Relaxed structures: Fd-3m ZrMo2(100) on Fm-3m Cu(100)

2 cells of ZrMo2(100) on 9 of Cu(100), with [010] along [011]; the film is strained by −0.2% and −0.2% in the plane and +0.1% along its normal. The learned potential PET-MAD placed the film on the substrate, for up to three pairs of terminations. DFT then relaxed up to 6 Å on each side of the interface, with the rest of the substrate held and the rest of the film rigid, and the same atoms of each slab alone.

The interface (63 Cu, 28 Mo and 14 Zr atoms), relaxed in r2SCAN+rVV10:
105
Lattice="7.5718 0 0 0 7.5718 0 0 0 38.4" pbc="T T F"
Cu 0 2.523 7.007
Cu 2.524 2.523 7.007
Cu 5.048 2.523 7.007
Cu 0 5.047 7.007
Cu 2.524 5.047 7.007
Cu 5.048 5.047 7.007
Cu 0 7.57 7.007
Cu 2.524 7.57 7.007
Cu 5.048 7.57 7.007
Cu 1.261 1.261 8.725
Cu 3.785 1.261 8.725
Cu 6.309 1.261 8.725
Cu 1.261 3.784 8.725
Cu 3.785 3.784 8.725
Cu 6.309 3.784 8.725
Cu 1.261 6.308 8.725
Cu 3.785 6.308 8.725
Cu 6.309 6.308 8.725
Cu 0.001 0.001 10.503
Cu 2.525 0.001 10.503
Cu 5.048 0.001 10.503
Cu 0.001 2.525 10.503
Cu 2.525 2.525 10.503
Cu 5.048 2.525 10.503
Cu 0.001 5.049 10.503
Cu 2.525 5.049 10.503
Cu 5.048 5.049 10.503
Cu 1.262 1.262 12.257
Cu 3.786 1.262 12.257
Cu 6.31 1.262 12.257
Cu 1.262 3.786 12.257
Cu 3.786 3.786 12.257
Cu 6.31 3.786 12.257
Cu 1.262 6.31 12.257
Cu 3.786 6.31 12.257
Cu 6.31 6.31 12.257
Cu 0 0 13.993
Cu 2.541 0.003 14.041
Cu 0.003 2.541 14.041
Cu 4.996 2.576 14.036
Cu 2.576 4.995 14.036
Cu 7.568 5.03 14.042
Cu 5.03 7.568 14.041
Cu 2.493 2.493 14.099
Cu 5.079 5.079 14.1
Cu 6.23 1.34 15.658
Cu 1.341 6.23 15.658
Cu 1.096 1.097 15.87
Cu 3.734 1.239 15.871
Cu 1.24 3.734 15.871
Cu 3.787 3.785 15.861
Cu 6.333 3.837 15.872
Cu 3.837 6.332 15.872
Cu 6.473 6.474 15.871
Cu 2.305 2.304 17.472
Cu 5.267 5.266 17.474
Cu 5.257 0.415 17.611
Cu 7.154 2.311 17.612
Cu 0.412 5.257 17.609
Cu 2.31 7.157 17.61
Cu 4.701 2.869 17.972
Cu 2.865 4.705 17.964
Cu 7.568 7.566 18.865
Mo 3.078 0.98 19.529
Mo 0.983 3.075 19.529
Mo 6.59 4.489 19.53
Mo 4.491 6.588 19.53
Zr 5.784 1.784 20.337
Zr 1.787 5.781 20.337
Mo 0.933 0.93 21.299
Mo 2.841 2.838 21.274
Mo 4.73 4.727 21.273
Mo 6.636 6.633 21.3
Zr 0 3.782 22.286
Zr 3.785 7.568 22.286
Mo 6.619 0.949 23.221
Mo 4.723 2.845 23.191
Mo 2.848 4.72 23.191
Mo 0.952 6.615 23.22
Zr 1.899 1.895 24.165
Zr 5.673 5.669 24.164
Mo 4.734 0.943 25.112
Mo 6.625 2.836 25.113
Mo 0.948 4.729 25.112
Mo 2.839 6.622 25.113
Zr 3.787 3.783 26.062
Zr 0.001 7.569 26.062
Mo 2.846 0.937 27.015
Mo 0.945 2.837 27.013
Mo 6.632 4.723 27.015
Mo 4.731 6.623 27.013
Zr 5.684 1.892 27.95
Zr 1.898 5.678 27.95
Mo 0.954 0.947 28.889
Mo 2.849 2.84 28.873
Mo 4.74 4.733 28.889
Mo 6.635 6.626 28.873
Zr 3.801 0.005 29.811
Zr 0.015 3.791 29.811
Mo 6.58 1.011 30.7
Mo 4.82 2.779 30.704
Mo 2.794 4.797 30.7
Mo 1.034 6.565 30.704
Zr 1.94 1.932 31.47
Zr 5.726 5.718 31.47

The strained slab of Fd-3m ZrMo2(100) alone (28 Mo and 14 Zr atoms), relaxed in r2SCAN+rVV10:
42
Lattice="7.5718 0 0 0 7.5718 0 0 0 25.6" pbc="T T F"
Mo 3 0.772 6.821
Mo 4.566 6.785 6.821
Mo 0.932 2.835 6.981
Mo 6.631 4.72 6.983
Zr 5.671 1.884 7.659
Zr 1.892 5.674 7.659
Mo 0.938 0.927 8.613
Mo 2.848 2.836 8.613
Mo 4.714 4.72 8.613
Mo 6.625 6.631 8.614
Zr 7.567 3.778 9.564
Zr 3.781 7.564 9.589
Mo 6.613 0.942 10.514
Mo 4.731 2.825 10.514
Mo 2.83 4.732 10.514
Mo 0.948 6.614 10.514
Zr 1.892 1.881 11.485
Zr 5.67 5.675 11.485
Mo 4.729 0.938 12.42
Mo 6.62 2.831 12.422
Mo 0.943 4.724 12.42
Mo 2.834 6.617 12.422
Zr 3.782 3.779 13.37
Zr 7.568 7.564 13.37
Mo 2.841 0.932 14.323
Mo 0.939 2.832 14.322
Mo 6.627 4.718 14.323
Mo 4.725 6.618 14.322
Zr 5.678 1.888 15.259
Zr 1.893 5.674 15.259
Mo 0.949 0.942 16.198
Mo 2.844 2.836 16.182
Mo 4.735 4.728 16.198
Mo 6.63 6.622 16.182
Zr 3.796 0.001 17.119
Zr 0.01 3.786 17.119
Mo 6.575 1.006 18.009
Mo 4.815 2.775 18.012
Mo 2.789 4.792 18.009
Mo 1.029 6.561 18.012
Zr 1.935 1.927 18.778
Zr 5.721 5.713 18.778

The interface (63 Cu, 28 Mo and 14 Zr atoms), relaxed in r2SCAN+rVV10:
105
Lattice="7.5718 0 0 0 7.5718 0 0 0 38.4" pbc="T T F"
Cu 0 2.523 7.151
Cu 2.524 2.523 7.151
Cu 5.048 2.523 7.151
Cu 0 5.047 7.151
Cu 2.524 5.047 7.151
Cu 5.048 5.047 7.151
Cu 0 7.57 7.151
Cu 2.524 7.57 7.151
Cu 5.048 7.57 7.151
Cu 1.261 1.261 8.868
Cu 3.785 1.261 8.868
Cu 6.309 1.261 8.868
Cu 1.261 3.784 8.868
Cu 3.785 3.784 8.868
Cu 6.309 3.784 8.868
Cu 1.261 6.308 8.868
Cu 3.785 6.308 8.868
Cu 6.309 6.308 8.868
Cu 0.001 0.001 10.646
Cu 2.525 0.001 10.646
Cu 5.048 0.001 10.646
Cu 0.001 2.525 10.646
Cu 2.525 2.525 10.646
Cu 5.048 2.525 10.646
Cu 0.001 5.049 10.646
Cu 2.525 5.049 10.646
Cu 5.048 5.049 10.646
Cu 1.262 1.262 12.4
Cu 3.786 1.262 12.4
Cu 6.31 1.262 12.4
Cu 1.262 3.786 12.4
Cu 3.786 3.786 12.4
Cu 6.31 3.786 12.4
Cu 1.262 6.31 12.4
Cu 3.786 6.31 12.4
Cu 6.31 6.31 12.4
Cu 2.506 2.543 14.193
Cu 0.032 2.553 14.151
Cu 5.008 2.564 14.168
Cu 0.023 5.029 14.193
Cu 2.524 5.048 14.192
Cu 5.028 5.066 14.193
Cu 0.043 7.528 14.17
Cu 2.543 7.549 14.193
Cu 5.018 7.54 14.151
Cu 6.311 1.26 15.697
Cu 1.287 1.244 15.936
Cu 3.767 1.272 15.934
Cu 6.301 3.805 15.931
Cu 6.326 6.286 15.936
Cu 3.717 3.856 15.963
Cu 1.337 6.235 15.972
Cu 1.216 3.737 16.106
Cu 3.834 6.358 16.108
Cu 5.327 0.282 17.593
Cu 7.294 2.245 17.588
Cu 4.945 2.632 17.614
Cu 0.105 7.466 17.611
Cu 2.585 2.448 17.831
Cu 5.124 4.99 17.829
Cu 2.468 0.064 17.861
Cu 2.532 5.038 17.862
Cu 7.508 5.101 17.86
Zr 0.804 3.285 19.543
Zr 4.281 6.763 19.542
Mo 7.236 0.326 20.045
Mo 5.418 2.143 20.036
Mo 3.667 3.9 20.034
Mo 1.421 6.144 20.052
Zr 2.544 1.235 21.113
Zr 6.328 5.019 21.113
Mo 1.639 4.115 22.039
Mo 3.446 5.923 22.036
Mo 5.375 0.279 22.055
Mo 7.283 2.187 22.054
Zr 4.444 3.117 22.947
Zr 0.641 6.92 22.951
Mo 3.489 0.29 23.931
Mo 1.597 2.175 23.932
Mo 7.271 4.072 23.933
Mo 5.385 5.964 23.931
Zr 6.327 1.234 24.873
Zr 2.541 5.02 24.873
Mo 1.595 0.288 25.821
Mo 3.486 2.181 25.822
Mo 5.381 4.074 25.821
Mo 7.272 5.967 25.822
Zr 0.65 3.129 26.771
Zr 4.436 6.915 26.771
Mo 7.273 0.289 27.736
Mo 5.383 2.179 27.732
Mo 3.487 4.075 27.736
Mo 1.597 5.965 27.732
Zr 2.542 1.237 28.626
Zr 6.328 5.023 28.626
Mo 5.383 0.288 29.624
Mo 7.277 2.181 29.621
Mo 1.597 4.074 29.624
Mo 3.491 5.967 29.621
Zr 4.438 3.134 30.5
Zr 0.652 6.92 30.5
Mo 3.377 0.405 31.315
Mo 1.726 2.058 31.338
Mo 7.163 4.191 31.315
Mo 5.512 5.844 31.338

The strained slab of Fd-3m ZrMo2(100) alone (28 Mo and 14 Zr atoms), relaxed in r2SCAN+rVV10:
42
Lattice="7.5718 0 0 0 7.5718 0 0 0 25.6" pbc="T T F"
Zr 4.422 6.89 6.775
Zr 0.855 3.324 6.874
Mo 7.209 0.344 7.553
Mo 5.448 2.104 7.554
Mo 3.74 4.088 7.641
Mo 1.621 6.208 7.64
Zr 2.557 1.262 8.523
Zr 6.368 5.024 8.524
Mo 1.61 4.077 9.439
Mo 3.466 5.932 9.383
Mo 5.385 0.279 9.457
Mo 7.322 2.217 9.469
Zr 4.463 3.117 10.366
Zr 0.65 6.93 10.365
Mo 3.513 0.268 11.333
Mo 5.373 5.981 11.334
Mo 1.611 2.163 11.352
Mo 7.268 4.078 11.352
Zr 6.328 1.224 12.281
Zr 2.542 5.01 12.281
Mo 1.596 0.277 13.229
Mo 3.487 2.171 13.23
Mo 5.382 4.063 13.229
Mo 7.273 5.957 13.23
Zr 0.651 3.119 14.179
Zr 4.437 6.905 14.179
Mo 7.274 0.279 15.144
Mo 5.384 2.169 15.14
Mo 3.488 4.065 15.144
Mo 1.598 5.955 15.14
Zr 2.543 1.226 16.034
Zr 6.329 5.012 16.034
Mo 5.384 0.278 17.032
Mo 7.278 2.171 17.029
Mo 1.598 4.064 17.032
Mo 3.492 5.957 17.029
Zr 4.439 3.123 17.908
Zr 0.653 6.909 17.908
Mo 3.378 0.395 18.723
Mo 1.727 2.047 18.746
Mo 7.164 4.181 18.723
Mo 5.513 5.833 18.746
